Relaxed structures from a DFT study of an O vacancy in amorphous Ga-Zn oxide (Ga:Zn = 2:1)

They can include metastable forms and reference structures, such as a clean host or a free molecule. Learned potentials proposed many of the starting structures, and made any amorphous part.

A periodic cell (Ga48O95Zn24), relaxed in r2SCAN:
167
Lattice="12.9038 0 0 0 12.9038 0 0 0 12.9038" pbc="T T T"
O 9.046 0.232 0.223
Ga 5.569 2.641 0.154
O 10.926 2.702 0.181
Ga 9.122 3.282 0.27
O 9.443 5.103 0.257
Ga 12.174 10.852 0.304
O 5.824 0.669 0.396
Ga 4.767 9.249 0.461
O 0.876 3.525 0.565
O 4.335 11.019 0.572
O 3.753 3.106 0.708
O 1.846 0.631 1.087
O 9.091 10.366 1.108
O 11.539 12.478 1.114
O 11.983 6.061 1.317
O 6.412 8.896 1.293
O 11.652 9.385 1.309
O 2.095 5.826 1.512
Ga 1.907 7.639 1.546
Ga 9.726 12.016 1.526
Ga 7.003 7.106 1.625
O 3.654 8.33 1.632
Ga 5.242 12.218 1.604
O 8.839 7.278 1.684
Ga 10.189 6.047 1.837
Zn 12.902 0.695 2.039
O 8.944 2.618 2.006
O 5.929 3.147 1.961
Zn 0.519 4.766 2.042
Ga 7.657 9.97 2.085
O 6.835 11.658 2.374
Ga 4.128 3.419 2.496
Zn 10.676 3.018 2.626
Ga 2.574 0.56 2.794
O 12.293 2.268 3.048
Ga 7.452 2.972 2.989
O 0.976 8.413 2.966
Ga 12.132 9.057 3.008
O 4.1 12.471 3.043
O 5.95 6.873 3.086
O 10.313 4.857 3.229
Ga 4.544 8.029 3.28
O 9.412 12.269 3.307
O 3.077 2.23 3.472
O 1.015 12.82 3.512
O 4.106 4.707 3.725
O 10.988 7.746 3.721
O 8.065 9.341 3.798
Ga 7.673 12.602 3.79
O 7.605 4.521 3.917
O 7.143 1.423 3.972
O 0.648 4.702 3.993
O 5.055 9.685 3.973
O 11.955 10.587 4.084
O 3.192 7.395 4.333
Zn 5.849 5.307 4.352
Zn 2.454 5.515 4.482
Zn 3.764 11.125 4.514
Ga 0.117 3.003 4.576
Ga 9.434 8.249 4.619
Zn 12.218 6.326 4.692
O 1.885 10.508 4.713
Ga 9.248 5.101 4.796
Ga 1.789 8.619 4.835
Zn 10.246 11.163 4.773
Ga 0.422 11.656 4.796
Ga 6.628 9.884 4.913
O 8.498 6.783 5.132
O 7.134 11.619 5.265
Ga 3.02 2.492 5.374
O 1.311 1.899 5.493
O 0.817 7.163 5.47
Zn 6.19 1.851 5.571
O 10.906 5.551 5.796
O 4.311 1.389 5.944
O 9.823 9.481 5.96
O 12.023 2.867 6.121
O 5.236 6.216 6.083
O 9.577 12.363 6.105
O 6.217 3.65 6.163
O 9.139 3.779 6.23
O 2.924 4.2 6.161
O 12.532 12.573 6.243
Zn 7.043 6.921 6.386
O 6.553 8.809 6.378
O 4.323 11.427 6.415
Zn 3.748 7.285 6.521
O 2.752 8.889 6.54
Ga 10.895 4.083 6.891
Ga 0.206 1.37 6.973
Ga 7.921 12.308 6.987
O 6.64 0.719 7.102
Zn 4.82 4.551 7.055
Ga 4.855 0.13 7.21
Ga 7.633 3.957 7.256
O 12.592 9.065 7.294
Ga 10.8 12.635 7.433
Zn 0.752 7.437 7.454
Ga 10.827 9.415 7.489
Ga 3.302 10.313 7.497
O 2.467 6.556 7.801
Ga 2.35 4.78 7.904
O 7.342 5.7 7.87
O 11.507 1.285 8.095
Ga 6.337 9.419 8.061
O 7.043 11.099 8.174
O 1.416 1.256 8.368
O 11.198 11.088 8.397
O 2.034 11.179 8.449
O 9.002 0.075 8.505
Zn 0.329 10.429 8.514
O 0.822 4.129 8.578
O 3.934 4.161 8.748
O 10.882 4.282 8.728
O 4.589 9.452 8.681
O 7.746 3.112 8.848
O 4.333 0.216 8.909
O 12.541 6.736 9.001
O 10.239 8.573 9.086
O 7.29 8.259 9.154
Ga 8.283 1.477 9.409
Zn 2.452 12.833 9.352
Ga 12.418 5.002 9.537
Ga 6.952 6.354 9.544
Zn 1.361 2.57 9.706
Zn 9.24 4.112 9.796
Ga 11.278 1.642 9.861
Ga 11.783 8.052 10.02
Ga 7.191 11.577 9.987
Ga 8.732 8.863 10.163
O 0.232 9.296 10.162
Zn 10.535 11.387 10.303
O 8.686 10.671 10.427
O 9.626 2.273 10.477
O 8.494 5.715 10.456
Ga 4.507 9.805 10.513
O 7.208 0.462 10.611
O 12.527 2.716 10.636
Ga 4.053 3.822 10.555
Zn 4.845 0.554 10.725
O 11.413 0.113 10.837
O 5.623 11.214 10.83
O 5.155 2.504 11.236
O 2.386 3.271 11.158
O 2.892 10.117 11.223
O 2.923 0.34 11.314
O 12.524 5.199 11.436
Ga 5.441 6.56 11.455
Ga 1.288 9.377 11.634
O 4.082 5.335 11.672
O 11.208 7.611 11.706
O 4.94 8.388 11.727
O 8.617 8.163 11.844
O 11.039 10.448 11.872
Ga 8.482 6.361 12.177
Ga 12.424 3.531 12.278
Ga 7.496 0.802 12.435
Zn 10.828 0.807 12.476
O 7.522 2.671 12.514
Zn 2.666 11.775 12.536
Zn 2.393 1.87 12.587
Ga 12.495 6.707 12.574
O 1.127 7.818 12.711
Zn 2.601 4.695 12.886
O 6.709 6.241 12.902
Zn 10.089 9.037 12.865
O 1.029 10.754 12.871

A periodic cell (Ga48O95Zn24), relaxed in HSE06:
167
Lattice="12.9038 0 0 0 12.9038 0 0 0 12.9038" pbc="T T T"
Zn 2.602 4.691 -0.001
O 9.04 0.231 0.233
Ga 5.573 2.631 0.16
O 10.917 2.703 0.165
Ga 9.119 3.271 0.279
O 9.422 5.092 0.251
Ga 12.181 10.862 0.306
O 5.827 0.664 0.399
Ga 4.774 9.245 0.459
O 0.859 3.561 0.558
O 4.348 11.013 0.563
O 3.762 3.102 0.714
O 1.824 0.666 1.107
O 9.083 10.37 1.113
O 11.538 12.48 1.117
O 11.96 6.062 1.301
O 6.416 8.902 1.292
O 11.652 9.414 1.324
O 2.093 5.844 1.519
Ga 1.906 7.653 1.544
Ga 9.729 12.011 1.525
Ga 7.002 7.114 1.617
O 3.651 8.345 1.632
Ga 5.24 12.212 1.601
O 8.833 7.262 1.686
Ga 10.169 6.024 1.813
O 8.939 2.623 2.015
O 5.931 3.13 1.966
Zn 0.511 4.793 2.038
Zn 12.896 0.701 2.06
Ga 7.655 9.975 2.091
O 6.826 11.655 2.381
Ga 4.136 3.397 2.499
Zn 10.657 3.017 2.665
Ga 2.57 0.562 2.794
Ga 7.449 2.966 2.998
O 0.975 8.424 2.962
Ga 12.135 9.075 3.015
O 4.087 12.461 3.025
O 12.273 2.267 3.076
O 5.938 6.878 3.064
O 10.291 4.862 3.223
Ga 4.538 8.033 3.275
O 9.403 12.262 3.301
O 3.095 2.217 3.486
O 1.02 12.825 3.525
O 4.109 4.695 3.711
O 10.995 7.776 3.741
O 8.063 9.336 3.797
Ga 7.67 12.596 3.792
O 7.597 4.51 3.931
O 7.147 1.416 3.977
O 0.652 4.7 3.991
O 5.058 9.675 3.983
O 11.96 10.601 4.09
Zn 5.842 5.322 4.33
O 3.188 7.393 4.323
Zn 2.462 5.505 4.449
Zn 3.764 11.119 4.513
Ga 0.116 3.012 4.586
Ga 9.436 8.255 4.625
Zn 12.21 6.357 4.702
O 1.883 10.508 4.714
Ga 9.242 5.108 4.796
Ga 1.793 8.623 4.832
Zn 10.248 11.175 4.775
Ga 0.427 11.66 4.801
Ga 6.632 9.876 4.915
O 8.504 6.788 5.137
O 7.147 11.606 5.263
Ga 3.02 2.486 5.383
O 1.309 1.915 5.502
O 0.807 7.189 5.471
Zn 6.19 1.84 5.577
O 10.907 5.542 5.782
O 4.309 1.386 5.95
O 9.83 9.484 5.963
O 12.029 2.874 6.132
O 5.245 6.215 6.069
O 9.578 12.368 6.111
O 6.22 3.628 6.184
O 9.14 3.794 6.232
O 2.934 4.192 6.167
O 12.539 12.575 6.247
Zn 7.049 6.921 6.395
O 6.562 8.81 6.384
O 4.319 11.429 6.417
Zn 3.749 7.28 6.51
O 2.774 8.895 6.522
Ga 10.894 4.087 6.886
Ga 0.204 1.367 6.974
Zn 4.824 4.55 7.044
Ga 7.924 12.3 6.989
O 6.636 0.696 7.093
Ga 4.854 0.127 7.206
Ga 7.635 3.951 7.257
O 12.588 9.071 7.308
Ga 10.794 12.64 7.439
Zn 0.754 7.444 7.451
Ga 10.828 9.425 7.491
Ga 3.311 10.306 7.495
O 2.471 6.558 7.789
Ga 2.363 4.787 7.905
O 7.326 5.688 7.874
O 11.506 1.283 8.098
Ga 6.346 9.417 8.064
O 7.058 11.09 8.18
O 1.4 1.261 8.378
O 11.195 11.094 8.394
O 8.999 0.075 8.501
Zn 0.333 10.43 8.519
O 2.046 11.167 8.45
O 0.838 4.154 8.597
O 10.891 4.301 8.718
O 4.599 9.446 8.676
O 7.764 3.096 8.837
O 3.94 4.18 8.756
O 4.333 0.229 8.9
O 12.54 6.748 8.997
O 10.239 8.581 9.083
O 7.293 8.251 9.153
Zn 2.454 12.835 9.329
Ga 8.292 1.469 9.417
Ga 12.419 5.02 9.529
Ga 6.952 6.347 9.545
Zn 1.348 2.587 9.709
Zn 9.248 4.106 9.78
Ga 11.283 1.634 9.863
Ga 11.783 8.062 10.011
Ga 7.193 11.567 9.991
Ga 8.732 8.856 10.161
O 0.23 9.299 10.164
Zn 10.535 11.382 10.306
O 8.685 10.66 10.427
O 9.633 2.269 10.466
O 8.485 5.698 10.454
Ga 4.513 9.784 10.507
O 7.217 0.45 10.615
O 12.524 2.704 10.645
Ga 4.05 3.833 10.56
Zn 4.833 0.595 10.706
O 11.403 0.113 10.839
O 5.633 11.182 10.818
O 5.161 2.521 11.241
O 2.398 3.254 11.161
O 2.899 10.08 11.221
O 2.93 0.329 11.313
O 12.504 5.202 11.424
Ga 5.434 6.557 11.458
Ga 1.284 9.366 11.631
O 4.074 5.34 11.675
O 11.224 7.625 11.697
O 4.941 8.38 11.731
O 8.635 8.145 11.836
O 11.043 10.459 11.882
Ga 8.468 6.351 12.167
Ga 12.412 3.538 12.272
Ga 7.494 0.794 12.437
Zn 10.821 0.802 12.48
O 7.522 2.658 12.526
Zn 2.689 11.737 12.496
Zn 2.404 1.854 12.585
Ga 12.49 6.706 12.566
O 1.118 7.816 12.713
O 1.028 10.755 12.847
O 6.707 6.247 12.9
Zn 10.091 9.05 12.862

A periodic cell (Ga48O95Zn24), relaxed in r2SCAN:
167
Lattice="12.9038 0 0 0 12.9038 0 0 0 12.9038" pbc="T T T"
O 6.694 6.226 0.019
Zn 2.618 4.696 0.13
O 9.061 0.239 0.226
Ga 5.596 2.639 0.153
O 10.953 2.711 0.187
Ga 9.145 3.289 0.286
O 9.44 5.115 0.292
Ga 12.188 10.858 0.307
O 5.833 0.664 0.383
Ga 4.771 9.251 0.444
O 0.884 3.678 0.563
O 4.347 11.02 0.561
O 3.772 3.08 0.731
O 1.81 0.686 1.082
O 9.075 10.373 1.099
O 11.547 12.484 1.114
O 11.955 6.118 1.319
O 6.398 8.901 1.306
O 11.638 9.399 1.311
Ga 9.736 12.011 1.523
Ga 6.978 7.107 1.636
Ga 1.891 7.687 1.56
O 3.65 8.342 1.613
Ga 5.245 12.22 1.597
O 8.805 7.298 1.699
O 2.108 5.862 1.756
Ga 10.169 6.098 1.878
Zn 12.881 0.734 2.031
O 8.974 2.62 2.022
O 5.966 3.092 1.97
Zn 0.392 4.804 2.054
Ga 7.652 9.971 2.089
O 6.832 11.664 2.381
Ga 4.183 3.321 2.522
Zn 10.689 3.046 2.654
Ga 2.549 0.555 2.78
O 0.977 8.508 2.941
O 12.335 2.34 3.031
Ga 7.484 2.963 3.011
Ga 12.107 9.065 3.014
O 4.081 12.471 3.017
O 5.923 6.885 3.096
O 10.323 4.884 3.25
Ga 4.541 8.072 3.27
O 9.42 12.26 3.305
O 3.074 2.204 3.493
O 0.982 12.826 3.489
O 4.153 4.664 3.692
O 10.937 7.745 3.678
O 8.05 9.349 3.804
Ga 7.683 12.596 3.796
O 7.613 4.525 3.92
Zn 2.473 5.59 3.9
O 7.178 1.42 3.997
O 0.637 4.752 3.998
O 5.048 9.71 3.98
O 11.95 10.588 4.1
O 3.155 7.417 4.281
Zn 5.858 5.312 4.361
Zn 3.776 11.167 4.534
Ga 0.158 3.036 4.586
Ga 9.412 8.255 4.623
Zn 12.192 6.332 4.697
O 1.896 10.569 4.744
Ga 9.245 5.11 4.817
Ga 1.766 8.683 4.823
Zn 10.244 11.166 4.783
Ga 0.409 11.68 4.794
Ga 6.618 9.891 4.927
O 8.486 6.786 5.147
O 7.134 11.624 5.274
Ga 3.041 2.432 5.411
O 0.66 7.359 5.433
O 1.309 1.881 5.486
Zn 6.2 1.827 5.589
O 10.898 5.559 5.819
O 4.331 1.272 5.88
O 9.821 9.486 5.96
O 12.041 2.888 6.115
O 5.232 6.196 6.066
O 9.576 12.369 6.112
O 6.22 3.624 6.177
O 9.137 3.776 6.238
O 12.516 12.585 6.243
O 3.011 4.062 6.255
Zn 7.022 6.912 6.399
Zn 3.667 7.191 6.416
O 6.571 8.805 6.382
O 4.363 11.377 6.437
O 2.77 8.866 6.499
Ga 10.892 4.077 6.898
Ga 0.2 1.377 6.968
Ga 7.929 12.296 7
O 6.656 0.711 7.132
Zn 4.817 4.528 7.068
Ga 4.88 0.091 7.214
Ga 7.63 3.949 7.267
Zn 0.704 7.437 7.409
O 12.571 9.084 7.369
Ga 10.8 12.647 7.44
Ga 10.809 9.438 7.5
Ga 3.305 10.265 7.488
O 2.386 6.508 7.697
Ga 2.347 4.735 7.889
O 7.323 5.69 7.885
O 11.497 1.308 8.089
Ga 6.332 9.401 8.065
O 7.049 11.08 8.181
O 1.409 1.232 8.361
O 11.189 11.107 8.411
O 9.008 0.062 8.523
Zn 0.333 10.447 8.549
O 2.059 11.151 8.459
O 0.818 4.109 8.598
O 10.876 4.266 8.736
O 4.585 9.415 8.678
O 3.944 4.251 8.816
O 4.344 0.251 8.902
O 7.75 3.105 8.858
O 12.521 6.737 8.981
O 10.215 8.583 9.088
O 7.265 8.239 9.178
Zn 2.474 12.822 9.33
Ga 8.282 1.468 9.413
Ga 12.412 5.008 9.52
Ga 6.926 6.329 9.563
Zn 1.361 2.543 9.703
Zn 9.234 4.106 9.812
Ga 11.276 1.644 9.862
Ga 11.777 8.063 9.991
Ga 7.184 11.562 9.994
Ga 8.714 8.848 10.175
O 0.234 9.291 10.184
Zn 10.515 11.393 10.309
O 8.675 10.658 10.449
O 9.624 2.266 10.488
O 8.473 5.7 10.478
Ga 4.513 9.769 10.502
O 7.196 0.455 10.615
Ga 4.02 3.847 10.601
Zn 4.869 0.583 10.713
O 12.543 2.68 10.658
O 11.41 0.112 10.831
O 5.614 11.186 10.818
O 5.159 2.532 11.246
O 2.377 3.212 11.168
O 2.903 10.053 11.241
O 2.959 0.297 11.305
O 12.471 5.202 11.416
Ga 5.417 6.531 11.484
O 11.205 7.642 11.687
O 4.96 8.37 11.727
Ga 1.289 9.334 11.651
O 4.03 5.339 11.767
O 8.611 8.153 11.86
O 11.039 10.474 11.883
Ga 8.467 6.353 12.198
Ga 12.442 3.541 12.265
Ga 7.512 0.8 12.436
Zn 10.842 0.813 12.473
O 7.546 2.67 12.524
Zn 2.692 11.719 12.494
Zn 2.451 1.823 12.557
Ga 12.458 6.704 12.553
O 1.137 7.755 12.719
Zn 10.084 9.056 12.855
O 1.047 10.719 12.886

A periodic cell (Ga48O95Zn24), relaxed in HSE06:
167
Lattice="12.9038 0 0 0 12.9038 0 0 0 12.9038" pbc="T T T"
O 6.693 6.232 0.016
Zn 2.611 4.688 0.134
O 9.05 0.235 0.236
Ga 5.597 2.629 0.166
O 10.939 2.711 0.172
Ga 9.138 3.275 0.296
O 9.416 5.101 0.28
Ga 12.196 10.871 0.305
O 5.834 0.66 0.391
Ga 4.779 9.248 0.439
O 0.861 3.703 0.555
O 4.36 11.014 0.551
O 3.777 3.08 0.739
O 1.791 0.725 1.107
O 9.069 10.375 1.105
O 11.544 12.489 1.115
O 11.928 6.114 1.301
O 6.403 8.906 1.303
O 11.641 9.434 1.324
Ga 9.739 12.006 1.521
Ga 6.98 7.116 1.627
Ga 1.889 7.705 1.556
O 3.647 8.358 1.61
Ga 5.242 12.214 1.596
O 2.096 5.882 1.749
O 8.802 7.28 1.701
Ga 10.145 6.062 1.845
O 8.963 2.625 2.033
O 5.963 3.081 1.979
Zn 0.38 4.826 2.047
Zn 12.875 0.74 2.054
Ga 7.65 9.977 2.094
O 6.824 11.662 2.387
Ga 4.183 3.309 2.528
Zn 10.663 3.04 2.699
Ga 2.547 0.558 2.784
O 0.973 8.516 2.938
Ga 7.475 2.959 3.024
Ga 12.11 9.087 3.021
O 4.068 12.458 3.001
O 12.309 2.334 3.063
O 5.911 6.89 3.07
O 10.297 4.888 3.242
Ga 4.54 8.081 3.26
O 9.41 12.254 3.299
O 3.099 2.189 3.511
O 0.988 12.832 3.503
O 4.14 4.664 3.675
O 10.951 7.781 3.704
O 8.049 9.345 3.803
Ga 7.68 12.592 3.797
O 7.6 4.517 3.935
Zn 2.468 5.605 3.861
O 7.178 1.415 4.002
O 0.634 4.751 3.987
O 5.057 9.704 3.986
O 11.955 10.605 4.106
Zn 5.842 5.326 4.338
O 3.155 7.426 4.268
Zn 3.775 11.158 4.532
Ga 0.154 3.048 4.595
Ga 9.416 8.262 4.63
Zn 12.186 6.364 4.703
O 1.893 10.568 4.746
Ga 9.237 5.12 4.815
Ga 1.771 8.686 4.822
Zn 10.245 11.177 4.785
Ga 0.414 11.685 4.8
Ga 6.626 9.886 4.93
O 8.49 6.794 5.15
O 7.151 11.613 5.273
Ga 3.042 2.425 5.426
O 0.671 7.366 5.434
O 1.307 1.899 5.493
Zn 6.197 1.813 5.598
O 10.897 5.554 5.802
O 4.327 1.263 5.891
O 9.825 9.491 5.964
O 12.049 2.901 6.13
O 5.239 6.194 6.053
O 9.58 12.377 6.118
O 6.223 3.6 6.198
O 9.138 3.793 6.238
O 12.525 12.591 6.248
O 3.025 4.042 6.285
Zn 7.025 6.912 6.405
Zn 3.667 7.185 6.405
O 6.58 8.808 6.387
O 4.362 11.374 6.44
O 2.786 8.869 6.485
Ga 10.891 4.087 6.892
Ga 0.201 1.38 6.971
Ga 7.937 12.289 7.005
O 6.654 0.687 7.127
Zn 4.828 4.529 7.066
Ga 4.884 0.081 7.212
Ga 7.632 3.941 7.267
Zn 0.713 7.439 7.408
O 12.568 9.082 7.373
Ga 10.804 12.65 7.441
Ga 10.811 9.444 7.499
Ga 3.314 10.257 7.486
O 2.397 6.509 7.694
Ga 2.367 4.742 7.904
O 7.3 5.676 7.887
O 11.499 1.305 8.093
Ga 6.343 9.4 8.068
O 7.064 11.072 8.187
O 1.398 1.24 8.372
O 11.191 11.109 8.404
O 9.008 0.061 8.522
Zn 0.34 10.441 8.546
O 2.069 11.14 8.454
O 0.839 4.133 8.623
O 10.884 4.286 8.726
O 4.595 9.405 8.672
O 7.769 3.088 8.846
O 3.958 4.272 8.833
O 4.347 0.247 8.896
O 12.522 6.745 8.977
O 10.218 8.588 9.084
O 7.27 8.232 9.177
Zn 2.476 12.822 9.305
Ga 8.289 1.459 9.421
Ga 12.414 5.022 9.514
Ga 6.927 6.323 9.562
Zn 1.348 2.558 9.711
Zn 9.243 4.1 9.794
Ga 11.279 1.637 9.864
Ga 11.779 8.069 9.982
Ga 7.188 11.55 9.998
Ga 8.717 8.842 10.171
O 0.236 9.29 10.18
Zn 10.519 11.388 10.307
O 8.679 10.648 10.446
O 9.629 2.261 10.479
O 8.464 5.684 10.473
Ga 4.52 9.74 10.495
O 7.199 0.442 10.619
Ga 4.017 3.859 10.612
Zn 4.854 0.639 10.689
O 12.537 2.672 10.667
O 11.4 0.113 10.834
O 5.635 11.134 10.813
O 2.389 3.2 11.175
O 2.909 10.017 11.233
O 2.966 0.293 11.303
O 5.165 2.553 11.258
O 12.455 5.205 11.407
Ga 5.412 6.526 11.488
Ga 1.284 9.329 11.644
O 11.222 7.656 11.678
O 4.957 8.356 11.733
O 4.023 5.345 11.772
O 8.631 8.136 11.85
O 11.048 10.482 11.887
Ga 8.454 6.343 12.184
Ga 12.424 3.547 12.261
Ga 7.506 0.79 12.439
Zn 2.719 11.684 12.45
Zn 10.828 0.809 12.475
O 7.543 2.655 12.537
Ga 12.454 6.704 12.545
Zn 2.455 1.808 12.56
O 1.127 7.761 12.721
Zn 10.089 9.07 12.851
O 1.048 10.726 12.857
